Tetragonal KLiMoN2 from first principles

This crystal was built from KLiTiN2 (P-4m2; itself a randomly generated crystal) by replacing Ti by Hf, then replacing Hf by Mo.

The geometry is from PBE (VASP, 520 eV cutoff) under symmetry constraints. Values from the machine-learned potential PET-OMat-S follow a separate relaxation.

Computing times, on virtual CPUs of a shared server
Method | k-points | One run
PBE (VASP) | 10×10×6 | 68 s on 1 CPU
r2SCAN (VASP) | 10×10×6 | 2.8 min on 1 CPU
PET-OMat-S | n/a | under 1 s on 1 CPU
One run is the wall time to compute the 5-atom cell from scratch, at fixed geometry with those k-points, plus any analysis of its bands, orbitals and charges, which differs between methods.

The density of states is a broadened average over interpolated bands, and can be 20% or more from the value at the Fermi level itself.

The crystal is tetragonal (P-4m2). Its primitive cell in JSON:
{"lattice_angstrom": [[3.7704, 0.0, 0.0], [0.0, 3.7704, 0.0], [0.0, 0.0, 5.859]], "species": ["Li", "N", "N", "K", "Mo"], "fractional": [[0.0, 0.0, 0.5], [0.5, 0.0, 0.4059], [0.0, 0.5, 0.5941], [0.0, 0.0, 0.0], [0.5, 0.5, 0.5]]}

At 0 K, PET-OMat-S finds almost no stiffness against one strain.

Method | Formation energy (eV/atom) | Volume per atom (Å³) | Density of states at E_F (states/eV per atom)
PBE | −0.378 | 16.66 | 0.17
PET-OMat-S | −0.390 | 15.99 | n/a

It has no band gap in PBE, and the states at the Fermi level are mainly Mo d and N p.